Relaxed structures from a DFT study of these cases:
- an O vacancy with added 2 Cl near the interface of amorphous Al2O3 on amorphous InGaZnO4
- an O vacancy near the interface of amorphous Al2O3 on amorphous InGaZnO4

They can include metastable forms and reference structures, such as a clean host or a free molecule. Learned potentials proposed many of the starting structures, and made any amorphous part.

A periodic cell (Al52Cl2Ga20In20O157Zn20, charge +1, net moment 1 μB), relaxed in HSE06:
271
Lattice="11 0 0 0 11 0 0 0 25.6374" pbc="T T T"
O 7.544 9.451 0.24
O 0.25 9.907 0.209
Ga 8.299 3.725 0.284
In 2.567 3.962 0.47
Zn 6.915 0.225 0.694
Zn 3.533 0.58 0.688
O 5.683 7.186 0.653
In 9.388 9.085 1.027
Ga 5.68 5.303 1.05
O 8.962 5.309 1.052
In 10.926 6.135 1.122
In 3.568 7.5 1.083
O 1.387 7.713 1.133
O 5.816 3.236 1.164
O 3.827 5.384 1.31
O 9.085 2.68 1.616
Zn 10.997 2.913 1.613
O 0.378 0.97 1.71
O 3.059 2.23 1.672
O 3.288 9.911 1.689
Zn 1.421 9.654 1.796
O 0.895 4.526 2.182
O 5.803 0.322 2.388
O 8.741 10.604 2.438
O 9.628 7.535 2.502
Ga 5.772 2.153 2.568
O 6.378 5.596 2.842
Zn 8.423 5.804 2.888
Ga 10.306 0.334 3.032
O 4.292 7.738 3.071
O 0.34 9.749 3.445
Ga 2.846 2.088 3.461
Zn 8.843 2.917 3.503
In 4.225 9.938 3.524
O 7.13 2.154 3.823
O 1.069 6.764 3.758
O 4.597 2.741 3.898
Ga 10.704 7.984 3.926
Zn 4.978 4.747 3.955
Ga 1.338 4.926 3.967
In 7.332 10.956 4.105
O 1.586 3.068 4.293
O 9.32 4.603 4.25
Zn 2.895 7.159 4.288
In 6.025 7.387 4.254
O 2.911 0.508 4.417
O 10.07 1.489 4.446
O 5.967 9.449 4.49
O 3.204 5.22 4.587
O 7.89 6.972 4.996
Zn 1.478 10.148 4.99
O 2.961 8.935 5.059
O 8.698 10.098 5.446
Ga 5.819 2.526 5.463
O 6.201 4.344 5.519
Zn 0.158 2.957 5.615
O 10.612 8.172 5.718
O 6.651 0.981 5.942
O 0.873 4.946 5.939
In 8.277 5.091 5.94
O 5.034 6.931 6.09
In 9.714 0.566 6.419
In 2.808 4.137 6.421
Zn 2.927 1.003 6.5
In 8.643 8.286 6.542
O 4.264 2.466 6.587
O 0.707 10.784 6.638
Zn 0.319 6.628 6.708
In 3.923 8.464 6.855
O 1.611 2.464 7.039
O 9.799 2.624 7.024
Zn 5.657 5.487 7.333
O 9.411 6.38 7.347
O 4.167 10.588 7.251
O 1.813 7.872 7.451
In 6.433 10.915 7.654
O 7.482 4.473 7.782
O 7.062 8.902 7.774
Ga 0.808 9.406 7.846
O 4.033 4.589 8.039
O 8.475 0.495 8.146
In 8.131 2.612 8.531
Ga 4.478 2.781 8.524
In 0.28 2.881 8.639
O 10.127 9.176 8.617
O 6.136 1.95 8.663
Zn 8.619 5.55 8.983
O 4.237 8.506 8.955
Ga 3.918 10.44 9.125
O 5.948 6.23 9.225
O 2.019 9.891 9.248
O 3.445 1.343 9.413
Zn 2.402 7.834 9.431
O 10.961 1.107 9.621
O 9.548 3.807 9.63
In 6.304 8.252 9.612
O 1.812 3.718 9.761
O 0.598 7.014 9.826
O 5.742 10.465 9.752
Ga 10.035 7.934 10.042
In 9.365 10.915 9.982
Zn 1.63 0.466 10.215
O 8.352 7.131 10.153
Ga 4.782 5.35 10.3
O 4.621 3.518 10.373
Zn 6.167 1.296 10.575
O 8.125 1.516 10.617
O 3.232 6.482 10.64
In 1.394 5.397 10.853
Ga 3.009 2.793 10.983
O 9.887 9.337 11.312
In 9.226 2.929 11.722
O 2.055 1.427 11.779
Zn 7.549 6.318 11.882
O 5.851 8.545 11.929
O 3.291 9.324 11.889
O 0.157 3.873 12.015
O 5.383 5.989 11.995
Ga 4.205 7.56 11.98
O 5.133 1.214 12.191
O 7.847 4.428 12.193
O 2.734 4.176 12.346
Cl 10.36 6.005 12.263
Zn 4.925 10.329 12.395
O 10.08 1.262 12.822
Ga 9.812 8.793 13.099
Ga 0.887 1.109 13.165
O 8.207 7.755 13.172
Al 1.317 3.927 13.407
Zn 4.187 5.072 13.424
Ga 2.259 9.025 13.412
O 3.306 7.286 13.548
O 0.577 8.115 13.527
Ga 5.752 1.986 13.709
Ga 6.628 8.457 13.784
O 7.606 2.233 13.863
O 5.588 3.803 13.869
Al 7.371 4.081 13.862
O 1.409 10.616 13.998
O 6.176 10.212 14.072
O 1.199 2.486 14.298
O 1.402 5.294 14.399
O 9.478 9.883 14.529
Cl 9.627 4.083 14.552
In 9.153 1.031 14.779
Al 0.727 6.854 14.81
O 7.298 5.518 14.978
O 3.131 9.24 15.113
O 5.698 7.625 15.237
O 5.2 1.428 15.403
O 4.067 5.698 15.389
Al 3.665 7.527 15.418
O 10.15 7.118 15.539
Al 6.101 10.924 15.696
Al 1.907 10.356 15.766
O 2.975 3.393 15.899
Al 5.743 5.665 15.909
Al 8.565 6.38 16.006
O 1.986 6.966 16.025
Al 9.799 8.88 15.98
Al 1.309 2.485 16.148
Al 2.34 5.075 16.069
O 7.761 0.251 16.223
O 10.447 1.863 16.266
O 8.163 8.17 16.317
O 2.148 0.954 16.363
O 0.391 9.579 16.433
Al 4.487 2.737 16.474
O 0.608 4.158 16.631
O 5.708 4.04 16.776
O 5.502 9.744 16.827
Al 9.838 3.484 16.857
Al 6.487 8.201 16.948
O 8.049 2.707 17.242
O 8.853 5.043 17.164
O 4.044 7.657 17.343
O 6.636 6.361 17.357
Al 7.253 4.209 17.633
O 2.662 10.084 17.692
Al 7.885 1.063 17.804
O 2.574 5.188 17.865
Al 4.173 9.306 17.894
O 4.229 1.87 17.971
Al 2.562 0.98 18.21
O 1.445 2.441 18.199
Al 0.901 9.496 18.159
Al 2.723 6.862 18.289
Al 1.133 4.276 18.5
O 1.345 7.881 18.647
O 6.46 0.486 18.679
O 10.159 3.365 18.658
O 6.749 8.466 18.721
O 10.157 9.001 18.666
O 9.323 0.724 18.77
O 0.829 0.112 18.944
Al 10.864 1.734 18.906
O 0.049 5.651 18.912
Al 7.18 6.738 19.143
O 7.42 4.661 19.335
Al 9.408 4.96 19.305
Al 10.659 7.342 19.324
O 8.902 6.74 19.366
Al 5.074 1.443 19.505
O 4.545 9.313 19.657
Al 9.47 10.23 19.716
Al 6.371 9.919 19.827
O 3.318 0.787 19.925
O 3.458 6.726 19.929
O 1.862 4.202 20.297
O 5.938 6.343 20.35
O 5.936 2.752 20.472
O 0.426 1.827 20.619
O 7.973 10.152 20.55
Al 4.832 7.714 20.742
Al 0.961 0.104 20.822
Al 6.115 4.578 20.788
O 5.556 0.303 20.921
O 2.043 9.677 20.896
O 9.732 4.657 21.024
Al 2.929 5.437 20.997
Al 3.738 10.377 21.004
O 0.053 7.396 21.052
O 10.408 10.323 21.16
Al 1.332 3.004 21.474
O 6.197 8.734 21.466
O 4.349 4.543 21.633
Al 6.563 1.622 21.822
Al 1.633 8.096 21.78
Al 0.053 5.718 21.856
O 3.624 8.234 22.012
O 1.841 6.246 22.133
Al 7.571 9.581 22.168
O 8.217 2.306 22.255
O 7.145 4.819 22.311
Al 8.805 4.131 22.422
O 2.688 2.401 22.502
O 1.003 0.34 22.63
O 0.504 3.984 22.647
O 3.858 10.895 22.8
Al 4.125 3.338 22.911
Al 10.581 10.171 22.933
O 6.997 0.085 23.046
O 9.03 9.036 23.038
O 5.582 2.353 23.143
O 9.812 5.878 23.172
Al 2.466 0.821 23.337
O 0.728 8.758 23.293
O 5.015 6.439 23.634
Al 4.145 7.913 23.64
Al 6.557 5.742 23.708
Al 9.282 7.416 23.781
Al 5.348 10.829 23.76
Al 8.649 1.659 23.862
O 9.959 0.505 24.205
O 9.297 3.494 24.184
O 7.576 7.129 24.201
O 5.369 9.119 24.248
Al 0.074 3.951 24.312
O 4.043 3.463 24.68
O 2.844 8.076 24.796
O 2.138 0.557 25.003
Al 5.7 2.639 25.021
Al 1.042 8.372 25.02
O 6.68 4.59 25.093
O 7.485 1.947 25.197
O 0.995 5.14 25.212
Al 6.549 8.195 25.188
O 5.192 0.799 25.258
O 0.56 2.589 25.329
O 10.25 7.651 25.258
Al 0.414 0.756 25.477

A periodic cell (Al52Cl2Ga20In20O157Zn20), relaxed in HSE06:
271
Lattice="11 0 0 0 11 0 0 0 25.6374" pbc="T T T"
O 7.561 9.46 0.236
O 0.267 9.914 0.207
Ga 8.311 3.738 0.291
In 2.576 3.965 0.477
Zn 6.928 0.233 0.695
Zn 3.552 0.583 0.695
O 5.701 7.193 0.655
In 9.403 9.092 1.03
Ga 5.691 5.308 1.055
O 8.97 5.321 1.06
In 10.938 6.143 1.127
In 3.583 7.51 1.081
O 1.4 7.719 1.125
O 5.826 3.24 1.163
O 3.838 5.394 1.295
O 9.098 2.688 1.614
Zn 0.011 2.914 1.626
O 0.387 0.971 1.714
O 3.073 2.232 1.675
O 3.305 9.905 1.681
Zn 1.437 9.655 1.799
O 0.911 4.531 2.172
O 5.81 0.327 2.374
O 8.762 10.606 2.439
O 9.65 7.542 2.499
Ga 5.783 2.155 2.569
O 6.388 5.589 2.841
Zn 8.436 5.814 2.905
Ga 10.327 0.329 3.046
O 4.306 7.732 3.066
O 0.363 9.747 3.448
Ga 2.857 2.084 3.468
Zn 8.856 2.91 3.507
In 4.237 9.936 3.525
O 1.088 6.761 3.739
O 7.144 2.144 3.816
O 4.609 2.737 3.899
Ga 10.725 7.979 3.931
Zn 4.997 4.743 3.971
Ga 1.346 4.923 3.969
In 7.356 10.959 4.114
O 9.335 4.596 4.249
In 6.041 7.387 4.25
O 1.573 3.06 4.266
Zn 2.914 7.147 4.29
O 2.925 0.498 4.408
O 10.075 1.483 4.452
O 5.994 9.447 4.459
O 3.212 5.204 4.58
O 7.913 6.968 4.969
O 2.985 8.924 5.049
Zn 1.502 10.135 5.004
O 8.727 10.104 5.45
Ga 5.823 2.514 5.476
O 6.223 4.328 5.516
Zn 0.16 2.953 5.609
O 10.629 8.162 5.716
O 6.662 0.972 5.941
O 0.884 4.947 5.934
In 8.286 5.089 5.939
O 5.041 6.909 6.072
In 2.815 4.129 6.424
In 9.737 0.56 6.453
Zn 2.937 0.984 6.545
In 8.662 8.291 6.55
O 4.27 2.452 6.582
O 0.729 10.773 6.644
Zn 0.332 6.624 6.744
In 3.942 8.444 6.858
O 1.614 2.456 7.01
O 9.805 2.622 7.024
O 4.191 10.554 7.229
Zn 5.665 5.477 7.348
O 9.409 6.377 7.32
O 1.839 7.871 7.424
O 7.035 8.888 7.728
In 6.451 10.916 7.667
O 7.489 4.483 7.787
Ga 0.813 9.392 7.862
O 4.041 4.571 8.025
O 8.486 0.498 8.171
Ga 4.472 2.762 8.54
In 8.155 2.633 8.554
In 0.312 2.894 8.631
O 10.12 9.167 8.595
O 6.153 1.961 8.664
Zn 8.632 5.578 8.973
O 4.239 8.489 8.964
Ga 3.933 10.413 9.111
O 5.886 6.222 9.221
O 3.443 1.291 9.318
O 2.021 9.855 9.255
Zn 2.385 7.785 9.416
O 0.004 1.1 9.574
O 9.606 3.873 9.591
In 6.315 8.237 9.6
O 1.857 3.749 9.712
O 0.539 6.952 9.673
O 5.767 10.464 9.745
In 9.391 10.96 10.024
O 8.282 7.181 10.095
Ga 10.018 7.93 10.054
Zn 1.682 0.481 10.181
Ga 4.714 5.35 10.3
O 4.594 3.504 10.368
Zn 6.223 1.32 10.575
O 8.185 1.614 10.611
O 3.142 6.461 10.669
In 1.217 5.367 10.845
Ga 2.963 2.871 11.029
O 9.874 9.361 11.295
In 9.36 3.035 11.711
O 2.142 1.396 11.763
Zn 7.56 6.337 11.888
O 5.811 8.556 11.925
O 3.278 9.346 11.879
O 0.27 3.818 11.965
O 5.35 5.997 11.979
Ga 4.165 7.562 11.967
O 5.207 1.218 12.19
O 7.869 4.444 12.182
Cl 10.237 6.375 12.156
O 2.784 4.178 12.394
Zn 4.916 10.348 12.353
O 10.108 1.27 12.797
Ga 0.922 1.16 13.127
Ga 9.817 8.721 13.068
O 8.134 7.785 13.194
Al 1.298 3.953 13.371
Zn 4.213 5.063 13.425
Ga 2.288 9.08 13.432
O 3.33 7.343 13.576
O 0.634 8.192 13.598
Ga 5.793 1.991 13.717
Ga 6.569 8.485 13.773
O 7.64 2.252 13.906
O 5.623 3.809 13.872
Al 7.404 4.091 13.853
O 1.456 10.686 14.005
O 6.149 10.238 14.079
O 1.215 2.518 14.293
O 1.409 5.321 14.384
Cl 9.666 4.171 14.519
O 9.488 9.87 14.484
In 9.186 1.016 14.739
Al 0.767 6.887 14.807
O 7.306 5.524 14.987
O 3.14 9.272 15.155
O 5.699 7.641 15.26
O 5.218 1.447 15.414
O 4.078 5.71 15.385
Al 3.681 7.55 15.423
O 10.175 7.135 15.519
Al 6.114 10.94 15.7
Al 1.902 10.392 15.762
O 2.987 3.405 15.909
Al 5.751 5.683 15.911
Al 9.811 8.894 15.938
Al 8.598 6.389 15.972
O 2.006 6.973 16.05
Al 1.316 2.506 16.123
Al 2.354 5.087 16.055
O 7.783 0.257 16.216
O 10.448 1.89 16.238
O 8.188 8.168 16.327
O 2.148 0.978 16.384
O 0.385 9.613 16.44
Al 4.501 2.754 16.475
O 0.618 4.172 16.629
Al 9.846 3.502 16.84
O 5.712 4.059 16.785
O 5.523 9.762 16.841
Al 6.508 8.212 16.949
O 8.058 2.734 17.236
O 8.869 5.069 17.159
O 6.631 6.371 17.373
O 4.054 7.677 17.35
Al 7.264 4.24 17.624
O 2.666 10.111 17.718
Al 7.903 1.085 17.787
O 2.586 5.197 17.863
Al 4.177 9.327 17.885
O 4.239 1.888 17.976
Al 2.569 1.005 18.216
O 1.45 2.461 18.218
Al 0.904 9.519 18.163
Al 2.721 6.878 18.266
Al 1.144 4.292 18.49
O 10.164 3.384 18.649
O 1.35 7.901 18.646
O 6.481 0.512 18.678
O 6.768 8.482 18.726
O 10.171 9.021 18.694
O 9.333 0.751 18.772
Al 10.874 1.759 18.916
O 0.063 5.668 18.915
O 0.829 0.132 18.959
Al 7.192 6.753 19.14
O 7.433 4.676 19.334
Al 9.421 4.975 19.299
Al 10.669 7.361 19.327
O 8.914 6.752 19.378
Al 5.09 1.464 19.502
O 4.558 9.336 19.654
Al 9.483 10.259 19.721
Al 6.385 9.94 19.817
O 3.326 0.815 19.935
O 3.463 6.746 19.918
O 1.871 4.221 20.301
O 5.949 6.36 20.351
O 5.95 2.77 20.475
O 0.429 1.846 20.633
O 7.983 10.174 20.552
Al 4.84 7.733 20.728
Al 0.97 0.122 20.829
Al 6.131 4.595 20.784
O 5.568 0.322 20.917
O 2.056 9.696 20.904
O 9.749 4.665 21.02
Al 2.942 5.457 20.988
Al 3.751 10.401 20.998
O 0.068 7.41 21.056
O 10.413 10.348 21.173
Al 1.346 3.022 21.476
O 6.206 8.75 21.466
O 4.361 4.56 21.63
Al 6.576 1.637 21.822
Al 1.648 8.109 21.778
Al 0.068 5.729 21.852
O 3.637 8.238 22.01
O 1.855 6.258 22.133
Al 7.581 9.595 22.164
O 8.231 2.32 22.259
O 7.16 4.833 22.311
Al 8.822 4.149 22.421
O 2.701 2.416 22.505
O 1.017 0.354 22.639
O 0.516 3.997 22.651
O 3.872 10.906 22.798
Al 4.138 3.356 22.91
Al 10.593 10.185 22.939
O 7.005 0.096 23.044
O 9.039 9.048 23.038
O 5.596 2.372 23.142
O 9.818 5.891 23.163
Al 2.482 0.835 23.341
O 0.739 8.77 23.293
O 5.027 6.443 23.642
Al 4.159 7.917 23.636
Al 6.571 5.75 23.71
Al 9.293 7.428 23.778
Al 5.361 10.834 23.758
Al 8.665 1.677 23.866
O 9.971 0.517 24.211
O 9.312 3.507 24.188
O 7.588 7.138 24.2
O 5.382 9.124 24.248
Al 0.09 3.956 24.317
O 4.053 3.472 24.68
O 2.857 8.084 24.791
O 2.155 0.568 25.007
Al 5.711 2.648 25.021
Al 1.055 8.379 25.018
O 6.694 4.598 25.094
O 7.497 1.956 25.196
O 1.005 5.151 25.211
Al 6.563 8.203 25.189
O 5.204 0.808 25.251
O 0.576 2.596 25.334
O 10.261 7.659 25.254
Al 0.431 0.763 25.484
